Relaxed structures: Fm-3m Co2MnSi(110) on Pm-3m NdCd(110)

3 cells of Co2MnSi(110) on 3 of NdCd(110), with [1-1-2] along [1-11]; the film is strained by −3.0% and −3.0% in the plane and +3.3% along its normal. The learned potential PET-MAD placed the film on the substrate, for up to three pairs of terminations. DFT then relaxed up to 6 Å on each side of the interface, with the rest of the substrate held and the rest of the film rigid, and the same atoms of each slab alone.

The strained slab of Fm-3m Co2MnSi(110) alone (36 Co, 18 Mn and 18 Si atoms), relaxed in r2SCAN+rVV10:
72
Lattice="3.8227 5.4061 0 -7.6454 5.4061 0 0 0 24" pbc="T T F"
Mn -0.011 5.383 6.874
Mn -6.382 7.185 6.874
Mn -1.285 8.987 6.874
Co -3.13 2.254 7.047
Co -0.715 3.106 7.047
Co 1.966 4.056 7.047
Co -4.405 5.858 7.047
Co -1.989 6.71 7.047
Co -3.263 10.314 7.047
Si -2.56 4.482 7.067
Si 2.537 6.284 7.067
Si -3.834 8.086 7.067
Co 0.014 1.336 9.011
Mn -1.923 2.68 9.038
Si 0.626 3.581 8.969
Co -3.859 4.024 9.011
Co -1.26 4.94 9.011
Si -5.745 5.383 8.969
Co 1.238 5.826 9.011
Mn -3.197 6.284 9.038
Si -0.648 7.185 8.969
Co -5.133 7.628 9.011
Co -2.535 8.544 9.011
Mn -4.471 9.888 9.038
Co -0.655 3.129 11.02
Co 1.907 4.033 11.02
Si -2.56 4.482 11.005
Mn -0.011 5.383 11.019
Co -4.464 5.835 11.02
Si 2.537 6.284 11.005
Co -1.929 6.733 11.02
Mn -6.382 7.185 11.019
Co 0.633 7.637 11.02
Si -3.834 8.086 11.005
Mn -1.286 8.987 11.019
Co -3.204 10.338 11.02
Co -0.011 1.328 13.018
Mn -1.923 2.68 13.018
Si 0.626 3.581 13.018
Co -3.834 4.032 13.018
Co -1.285 4.933 13.018
Si -5.745 5.383 13.018
Co 1.263 5.834 13.018
Mn -3.197 6.284 13.018
Si -0.648 7.185 13.018
Co -5.108 7.636 13.018
Co -2.56 8.537 13.018
Mn -4.471 9.888 13.018
Co -0.648 3.131 15.053
Co 1.9 4.032 15.053
Si -2.56 4.482 15.053
Mn -0.011 5.383 15.053
Co -4.471 5.833 15.053
Si 2.537 6.284 15.053
Co -1.923 6.735 15.053
Mn -6.382 7.185 15.053
Co 0.626 7.636 15.053
Si -3.834 8.086 15.053
Mn -1.285 8.987 15.053
Co -3.197 10.339 15.053
Co -0.011 1.328 17.088
Mn -1.923 2.68 17.088
Si 0.626 3.581 17.088
Co -3.834 4.032 17.088
Co -1.285 4.933 17.088
Si -5.745 5.383 17.088
Co 1.263 5.834 17.088
Mn -3.197 6.284 17.088
Si -0.648 7.185 17.088
Co -5.108 7.636 17.088
Co -2.56 8.537 17.088
Mn -4.471 9.888 17.088
